Relaxed point defects in SbAs11Al6In6 (P1)

Each is one defect in a periodic cell, named by the atoms that it adds and removes. Nearby atoms may have rearranged, and its site needn't be the most stable one. Unless it was free, the lattice is the bulk crystal's, which may come from another functional.

One interstitial H atom (Al48As88HIn48Sb8, charge +1), loosely relaxed in r2SCAN+rVV10:
193
Lattice="-0.0002 0.0084 11.8242 -11.8234 0.0031 -5.9119 0.0218 -35.2776 -0.025" pbc="T T T"
In -11.804 -16.072 -4.453
Al -11.794 -10.281 -4.453
In -11.768 -4.505 -4.458
Al -8.937 -30.507 -4.409
In -8.876 -24.752 -4.429
As -10.431 -32.039 -3.184
As -10.332 -20.421 -3.129
As -10.32 -8.823 -3.131
As -7.223 -23.32 -2.966
As -7.527 -17.522 -2.975
As -7.212 -11.724 -2.976
As -7.516 -5.914 -2.975
As -7.047 -0.189 -3.047
As -7.543 -29.12 -2.946
As -10.347 -26.234 -2.806
As -10.325 -14.624 -2.82
As -10.321 -3.016 -2.815
H -7.955 -34.955 -1.973
In -5.808 -30.526 -1.547
Al -8.853 -27.65 -1.464
Al -2.926 -27.658 -1.472
Al -5.896 -24.764 -1.491
In -8.851 -21.856 -1.492
In -2.94 -21.861 -1.491
In -11.805 -18.963 -1.497
In -5.895 -18.966 -1.495
Al -8.849 -16.073 -1.497
Al -11.801 -13.175 -1.498
Al -5.891 -13.177 -1.499
In -8.847 -10.283 -1.498
In -11.812 -7.39 -1.503
In -5.894 -7.392 -1.499
Al -8.859 -4.493 -1.486
Al -5.836 -1.711 -1.52
In -9.179 -33.29 -1.344
As -7.393 -26.188 -0.16
As -1.479 -26.185 -0.165
As -7.369 -14.624 -0.176
As -1.457 -14.627 -0.175
As -7.348 -3.068 -0.17
As -1.438 -3.058 -0.164
As -10.198 -29.092 0.008
As -4.279 -29.079 0.012
As -10.491 -23.307 -0.017
As -4.581 -23.312 -0.016
As -10.174 -17.518 -0.017
As -4.261 -17.521 -0.018
As -10.476 -11.728 -0.02
As -4.566 -11.73 -0.02
As -10.165 -5.951 -0.025
As -4.245 -5.957 -0.02
Sb -10.486 -0.023 0.032
Sb -4.559 -0.006 -0.001
Sb -1.471 -32.15 0.138
As -7.375 -20.413 0.14
As -1.463 -20.417 0.139
As -7.364 -8.835 0.136
As -1.452 -8.837 0.138
Sb -7.296 -32.083 0.199
Al -3.044 -30.568 1.514
Al -8.938 -30.524 1.547
In -5.944 -27.639 1.471
In -0.037 -27.643 1.465
In -8.873 -24.742 1.476
In -2.964 -24.749 1.477
Al -5.902 -21.86 1.462
Al 0.008 -21.867 1.462
Al -8.855 -18.965 1.462
Al -2.941 -18.967 1.462
In -11.805 -16.067 1.46
In -5.893 -16.072 1.459
In -8.844 -13.178 1.458
In -2.931 -13.179 1.458
Al -11.793 -10.279 1.458
Al -5.882 -10.282 1.458
Al -8.831 -7.384 1.46
Al -2.919 -7.389 1.468
In -11.76 -4.486 1.454
In -5.845 -4.502 1.466
In -8.709 -1.562 1.503
In -2.842 -1.573 1.497
Al -11.788 -33.707 1.639
Al -5.859 -33.75 1.634
Al -0.002 -33.735 1.609
As -10.316 -32.129 2.802
As -4.424 -32.143 2.808
As -10.335 -20.416 2.784
As -4.419 -20.419 2.785
As -10.309 -8.831 2.78
As -4.406 -8.83 2.783
As -1.67 -29.11 2.946
As -7.227 -23.308 2.944
As -1.314 -23.319 2.944
As -7.528 -17.519 2.938
As -1.615 -17.521 2.938
As -7.209 -11.726 2.935
As -1.299 -11.727 2.936
As -7.516 -5.916 2.934
As -1.609 -5.911 2.94
As -7.535 -29.117 2.984
As -7.217 -0.007 2.998
As -1.334 -0.009 2.987
As -10.341 -26.22 3.1
As -4.44 -26.219 3.105
As -10.326 -14.618 3.092
As -4.412 -14.623 3.09
As -10.303 -2.986 3.074
As -4.403 -2.995 3.093
In -8.829 -33.698 4.296
In -2.937 -33.707 4.313
In -11.738 -30.571 4.386
In -5.83 -30.573 4.394
In 0.011 -30.506 4.397
Al -8.848 -27.634 4.444
Al -2.954 -27.642 4.444
Al 0.011 -24.76 4.423
Al -11.806 -24.748 4.421
Al -5.901 -24.746 4.424
In -2.94 -21.857 4.422
In -8.853 -21.849 4.423
In -11.808 -18.958 4.415
In -5.894 -18.962 4.417
Al -8.849 -16.068 4.416
Al -2.936 -16.07 4.415
Al -11.801 -13.169 4.415
Al -5.888 -13.176 4.414
In -8.839 -10.286 4.417
In -2.933 -10.287 4.417
In -11.795 -7.401 4.41
In -5.896 -7.395 4.408
Al -8.864 -4.486 4.408
Al -2.949 -4.477 4.424
Al -5.956 -1.588 4.39
Al -0.057 -1.588 4.352
As -7.37 -14.619 5.737
As -1.457 -14.622 5.738
As -7.357 -3.071 5.735
As -1.44 -3.047 5.74
As -7.391 -26.176 5.754
As -1.48 -26.192 5.75
Sb -10.452 -35.257 5.904
As -10.207 -29.067 5.905
As -4.284 -29.093 5.918
As -10.488 -23.303 5.899
As -4.577 -23.307 5.901
As -10.174 -17.515 5.894
As -4.261 -17.517 5.894
As -10.476 -11.722 5.895
As -4.566 -11.727 5.895
As -4.242 -5.957 5.878
As -10.161 -5.944 5.883
As -1.452 -8.836 6.048
Sb -4.585 0.01 5.955
Sb -1.461 -32.155 6.063
Sb -7.398 -32.13 6.068
As -7.373 -20.409 6.053
As -1.464 -20.411 6.051
As -7.365 -8.828 6.052
Al -3.018 -30.544 7.428
In -5.937 -27.635 7.373
In -0.029 -27.643 7.385
In -2.961 -24.75 7.391
Al -5.902 -21.858 7.377
Al 0.007 -21.862 7.373
Al -8.853 -18.961 7.374
Al -2.943 -18.963 7.374
In -5.894 -16.067 7.37
In -8.844 -13.173 7.372
In -2.932 -13.175 7.373
Al -5.881 -10.274 7.373
Al -8.833 -7.375 7.373
Al -2.915 -7.384 7.374
In -5.849 -4.512 7.359
In -8.796 -1.622 7.375
In -2.822 -1.555 7.404
Al -5.853 -33.629 7.537
As -4.392 -32.107 8.739
As -4.421 -20.414 8.698
As -4.405 -8.818 8.696
As -1.617 -17.516 8.849
As -1.299 -11.72 8.849
As -1.58 -5.928 8.845
As -1.622 -29.135 8.879
As -1.313 -23.313 8.856
As -1.304 -0.011 8.898
As -4.428 -26.231 9.017
As -4.415 -14.618 9.003
As -4.33 -3.065 8.969
In -2.909 -33.71 10.207
Al -2.937 -16.065 10.327
In -2.933 -10.279 10.329
Al -2.909 -4.514 10.344
Al -0.035 -1.586 10.291

One interstitial H atom (Al48As88HIn48Sb8, charge -1), loosely relaxed in r2SCAN+rVV10:
193
Lattice="-0.0002 0.0084 11.8242 -11.8234 0.0031 -5.9119 0.0218 -35.2776 -0.025" pbc="T T T"
Al -11.812 -10.266 -4.459
In -11.798 -4.46 -4.478
Al -8.881 -30.624 -4.434
In -8.877 -24.785 -4.434
Al -8.863 -18.972 -4.444
Al -11.798 -33.695 -4.336
As -10.347 -32.119 -3.139
As -10.338 -20.422 -3.12
As -10.338 -8.814 -3.137
As -7.563 -29.134 -2.954
As -7.231 -23.331 -2.961
As -7.538 -17.521 -2.967
As -7.227 -11.719 -2.973
As -7.535 -5.891 -2.998
As -7.31 -0.042 -2.922
As -10.356 -26.238 -2.808
As -10.337 -14.619 -2.816
As -10.336 -3.001 -2.848
In -8.859 -33.683 -1.646
In -11.75 -30.598 -1.524
In -5.848 -30.535 -1.502
Al -8.858 -27.669 -1.475
Al -2.93 -27.668 -1.469
Al -5.902 -24.783 -1.479
In -8.859 -21.878 -1.486
In -2.946 -21.882 -1.488
In -5.904 -18.973 -1.488
Al -8.861 -16.069 -1.49
Al -2.949 -16.071 -1.492
Al -5.905 -13.17 -1.495
In -8.865 -10.26 -1.5
In -5.922 -7.359 -1.522
Al -8.883 -4.462 -1.503
Al -5.995 -1.552 -1.531
As -1.459 -26.21 -0.154
As -7.382 -14.62 -0.169
As -1.47 -14.623 -0.169
As -7.39 -3.052 -0.17
As -1.475 -3.034 -0.189
As -7.388 -26.214 -0.149
As -4.266 -5.942 -0.054
Sb -4.581 -35.269 0.029
Sb -10.478 -35.25 -0.043
As -10.197 -29.1 0.001
As -4.281 -29.073 0.02
As -10.496 -23.316 -0.006
As -4.582 -23.32 -0.007
As -10.184 -17.52 -0.013
As -4.272 -17.52 -0.012
As -10.491 -11.719 -0.02
As -4.58 -11.724 -0.019
As -10.18 -5.944 -0.037
Sb -1.543 -32.218 0.095
Sb -7.386 -32.147 0.132
As -7.384 -20.418 0.145
As -1.474 -20.421 0.145
As -7.377 -8.822 0.129
As -1.468 -8.826 0.128
Al -2.945 -7.366 1.444
In -11.782 -4.457 1.431
In -5.877 -4.48 1.427
Al -8.943 -30.566 1.522
Al -3.029 -30.58 1.497
In -5.946 -27.686 1.503
In -0.009 -27.712 1.465
In -8.869 -24.772 1.478
In -2.956 -24.781 1.474
Al -5.907 -21.871 1.468
Al 0.002 -21.873 1.469
Al -8.863 -18.97 1.468
Al -2.951 -18.971 1.467
In -5.906 -16.07 1.465
In 0.008 -16.074 1.464
In -8.859 -13.162 1.462
In -2.945 -13.166 1.462
Al -11.814 -10.262 1.454
Al -5.901 -10.266 1.455
Al -8.852 -7.367 1.454
In -8.782 -1.524 1.472
In -2.859 -1.541 1.497
Al -11.763 -33.697 1.628
Al -5.893 -33.699 1.64
As -10.307 -32.127 2.831
As -4.436 -32.104 2.806
As -10.34 -20.418 2.791
As -4.428 -20.42 2.792
As -10.344 -8.81 2.777
As -4.43 -8.81 2.776
As -7.254 -35.264 2.942
As -7.227 -23.316 2.949
As -1.322 -23.319 2.947
As -7.539 -17.519 2.945
As -1.626 -17.521 2.945
As -7.23 -11.712 2.939
As -1.314 -11.715 2.939
As -7.538 -5.904 2.922
As -1.631 -5.906 2.915
As -1.294 -0.004 2.946
As -7.533 -29.175 2.997
As -1.634 -29.154 2.959
As -10.335 -26.232 3.107
As -4.436 -26.222 3.108
As -10.338 -14.615 3.095
As -4.426 -14.618 3.095
As -10.325 -2.992 3.065
As -4.421 -3.02 3.057
In -2.893 -33.679 4.24
Al -5.997 -1.589 4.303
In -8.772 -33.63 4.373
In -11.767 -30.618 4.417
Al -8.849 -27.686 4.439
Al -2.939 -27.668 4.425
Al -11.804 -24.769 4.426
Al -5.904 -24.767 4.432
Al 0.007 -24.771 4.422
In -8.859 -21.869 4.427
In -2.951 -21.874 4.428
In -5.905 -18.97 4.425
In 0.006 -18.976 4.423
Al -8.861 -16.065 4.421
Al -2.949 -16.067 4.42
Al -5.906 -13.164 4.415
Al 0.007 -13.168 4.415
In -8.867 -10.253 4.414
In -2.953 -10.255 4.41
In -5.918 -7.353 4.407
In -0.008 -7.359 4.396
Al -8.881 -4.461 4.407
Al -2.969 -4.47 4.409
Al -0.062 -1.581 4.36
In -5.872 -30.656 4.479
As -1.476 -26.202 5.746
As -7.382 -14.616 5.742
As -1.47 -14.619 5.741
As -1.467 -3.053 5.721
As -7.387 -3.034 5.722
As -7.393 -26.2 5.75
Sb -4.567 -0.003 5.766
Sb -10.471 -35.244 5.853
As -10.176 -29.131 5.91
As -4.284 -29.081 5.897
As -10.494 -23.308 5.907
As -4.584 -23.312 5.911
As -10.184 -17.514 5.899
As -4.272 -17.516 5.9
As -10.492 -11.717 5.892
As -4.579 -11.719 5.889
As -10.187 -5.932 5.877
As -4.275 -5.93 5.887
As -7.381 -8.818 6.046
As -1.47 -8.818 6.043
Sb -1.472 -32.15 6.074
As -7.384 -20.413 6.061
As -1.474 -20.417 6.06
Sb -7.219 -32.301 6.243
In -2.878 -1.492 7.342
Al -3.015 -30.507 7.428
In -5.939 -27.677 7.382
In -0.018 -27.668 7.381
In -2.963 -24.782 7.389
Al -5.911 -21.869 7.387
Al 0.001 -21.873 7.381
Al -2.952 -18.967 7.381
In -5.905 -16.065 7.376
In 0.008 -16.069 7.375
In -8.858 -13.16 7.373
In -2.947 -13.162 7.372
Al -5.901 -10.265 7.366
Al -8.853 -7.353 7.365
Al -2.942 -7.358 7.368
In -5.867 -4.428 7.36
In -8.8 -1.536 7.378
Al -5.516 -33.995 7.811
H -4.41 -34.856 8.73
As -4.41 -31.988 8.733
As -4.427 -20.417 8.706
As -4.427 -8.814 8.687
As -1.315 -11.715 8.849
As -1.63 -5.885 8.831
As -1.298 -0.016 8.84
As -1.605 -29.12 8.889
As -1.317 -23.325 8.858
As -1.626 -17.515 8.856
As -4.436 -26.234 9.021
As -4.426 -14.614 9.007
As -4.418 -2.939 8.976
In -3.043 -33.794 10.086
In 0.006 -18.97 10.333
Al 0.007 -13.165 10.328
In -2.953 -10.258 10.324
In -0.013 -7.349 10.309
Al -2.983 -4.433 10.304
Al -0.059 -1.568 10.255

One interstitial H atom (Al48As88HIn48Sb8, atomic moments summing to 0.5 μB), loosely relaxed in r2SCAN+rVV10:
193
Lattice="-0.0002 0.0084 11.8242 -11.8234 0.0031 -5.9119 0.0218 -35.2776 -0.025" pbc="T T T"
In -11.806 -16.073 -4.45
Al -11.788 -10.28 -4.456
In -11.747 -4.477 -4.452
Al -8.974 -30.522 -4.377
In -8.888 -24.755 -4.413
Al -8.859 -18.97 -4.444
Al -11.784 -33.696 -4.296
As -6.897 -0.311 -3.182
As -10.473 -31.989 -3.122
As -10.337 -20.42 -3.121
As -10.313 -8.824 -3.136
As -7.231 -23.316 -2.953
As -7.53 -17.522 -2.972
As -7.207 -11.73 -2.981
As -7.503 -5.911 -2.984
As -7.559 -29.127 -2.932
As -10.362 -26.233 -2.794
As -10.324 -14.626 -2.82
As -10.288 -2.995 -2.82
H -7.943 -34.778 -2.284
In -9.074 -33.43 -1.498
In -5.857 -30.576 -1.512
Al -8.864 -27.654 -1.454
Al -2.943 -27.667 -1.463
Al -5.904 -24.765 -1.477
In -8.859 -21.861 -1.48
In -2.949 -21.865 -1.482
In -11.81 -18.966 -1.49
In -5.9 -18.967 -1.489
Al -8.85 -16.073 -1.494
Al -11.8 -13.176 -1.499
Al -5.889 -13.178 -1.5
In -8.841 -10.282 -1.505
In -11.802 -7.378 -1.507
In -5.884 -7.383 -1.508
Al -8.844 -4.484 -1.492
Al -5.82 -1.721 -1.53
As -1.492 -26.187 -0.156
As -7.368 -14.625 -0.175
As -1.455 -14.628 -0.175
As -7.347 -3.058 -0.169
As -1.429 -3.057 -0.165
As -7.399 -26.19 -0.149
Sb -10.488 -35.254 0.027
As -10.207 -29.079 0.03
As -4.302 -29.09 0.007
As -10.501 -23.307 -0.008
As -4.588 -23.308 -0.005
As -10.176 -17.518 -0.015
As -4.263 -17.52 -0.016
As -10.471 -11.731 -0.025
As -4.56 -11.734 -0.024
As -10.151 -5.951 -0.031
As -4.233 -5.962 -0.025
Sb -4.586 0.001 0.015
As -7.381 -20.41 0.146
As -1.471 -20.415 0.146
As -7.352 -8.842 0.123
As -1.444 -8.839 0.135
Sb -1.496 -32.156 0.161
Sb -7.383 -32.1 0.214
Al -8.821 -7.392 1.444
In -11.745 -4.471 1.447
Al -3.066 -30.558 1.529
In -5.957 -27.662 1.485
In -0.053 -27.656 1.479
In -8.883 -24.753 1.484
In -2.974 -24.759 1.487
Al -5.911 -21.861 1.471
Al -0.002 -21.866 1.472
Al -8.859 -18.965 1.468
Al -2.947 -18.968 1.468
In -11.806 -16.067 1.463
In -5.895 -16.073 1.462
In -8.842 -13.175 1.458
In -2.929 -13.177 1.458
Al -11.786 -10.279 1.454
Al -5.874 -10.282 1.454
Al -2.91 -7.385 1.464
In -5.837 -4.488 1.452
In -8.73 -1.526 1.481
In -2.829 -1.547 1.486
Al -5.883 -33.714 1.634
Al -8.952 -30.521 1.567
As -10.334 -32.12 2.824
As -4.431 -32.135 2.825
As -10.342 -20.412 2.789
As -4.425 -20.417 2.791
As -10.297 -8.839 2.774
As -4.398 -8.832 2.78
As -7.53 -17.519 2.942
As -1.617 -17.522 2.942
As -7.201 -11.729 2.933
As -1.294 -11.729 2.934
As -7.505 -5.929 2.911
As -1.595 -5.909 2.93
As -7.549 -29.114 3.015
As -1.706 -29.088 2.962
As -7.242 -23.301 2.951
As -1.323 -23.317 2.951
As -7.215 -0.004 2.994
As -1.276 -0.015 2.959
As -10.355 -26.213 3.116
As -4.466 -26.208 3.113
As -10.324 -14.619 3.093
As -4.41 -14.625 3.09
As -10.293 -2.98 3.072
As -4.383 -2.998 3.076
In -8.826 -33.695 4.294
In -2.881 -33.709 4.266
In -11.758 -30.582 4.414
In -5.853 -30.592 4.427
In -0.015 -30.483 4.426
Al -0.001 -24.763 4.433
Al -5.921 -24.741 4.434
In -8.867 -21.852 4.432
In -2.95 -21.863 4.43
In -5.9 -18.966 4.424
Al -8.851 -16.069 4.418
Al -2.936 -16.071 4.418
Al -11.8 -13.168 4.414
Al -5.885 -13.177 4.414
In -8.83 -10.284 4.415
In -2.927 -10.283 4.414
In -11.776 -7.401 4.409
In -5.889 -7.385 4.404
Al -8.857 -4.499 4.382
Al -2.938 -4.475 4.417
Al -5.941 -1.59 4.369
Al -0.023 -1.573 4.375
Al -8.861 -27.63 4.464
Al -2.984 -27.631 4.455
As -7.368 -14.621 5.736
As -1.457 -14.623 5.739
As -7.337 -3.103 5.692
As -1.43 -3.049 5.732
As -7.402 -26.169 5.773
As -1.495 -26.188 5.763
Sb -10.433 -35.253 5.913
As -10.217 -29.067 5.919
As -4.3 -29.09 5.933
As -10.5 -23.3 5.911
As -4.589 -23.302 5.91
As -10.177 -17.515 5.896
As -4.264 -17.517 5.896
As -10.471 -11.724 5.891
As -4.561 -11.728 5.891
As -4.233 -5.958 5.875
As -10.152 -5.941 5.882
Sb -4.514 0 5.884
As -7.356 -8.83 6.047
As -1.441 -8.838 6.041
Sb -7.414 -32.151 6.108
Sb -1.476 -32.148 6.076
As -7.382 -20.409 6.059
As -1.47 -20.411 6.056
In -8.741 -1.631 7.337
Al -3.042 -30.555 7.444
In -5.954 -27.65 7.392
In -0.043 -27.648 7.401
In -2.973 -24.754 7.402
Al -5.911 -21.858 7.388
Al -0.001 -21.862 7.381
Al -2.947 -18.964 7.379
In -5.895 -16.068 7.373
In -8.843 -13.173 7.37
In -2.93 -13.173 7.373
Al -5.876 -10.274 7.369
Al -8.824 -7.37 7.369
Al -2.904 -7.383 7.367
In -5.831 -4.49 7.356
In -2.809 -1.551 7.41
Al -5.8 -33.688 7.476
Al 0.02 -33.703 7.569
As -4.427 -32.117 8.738
As -4.425 -20.411 8.705
As -4.396 -8.821 8.689
As -1.295 -11.722 8.846
As -1.553 -5.942 8.835
As -1.636 -29.139 8.891
As -1.323 -23.308 8.863
As -1.619 -17.516 8.853
As -1.321 0.001 8.925
As -4.44 -26.228 9.028
As -4.414 -14.62 9.002
As -4.296 -3.084 8.982
In -2.944 -33.705 10.22
Al 0.002 -24.75 10.345
In 0.009 -18.963 10.333
Al -2.938 -16.065 10.33
In -2.927 -10.273 10.326
Al -2.876 -4.531 10.339
Al -0.027 -1.574 10.296
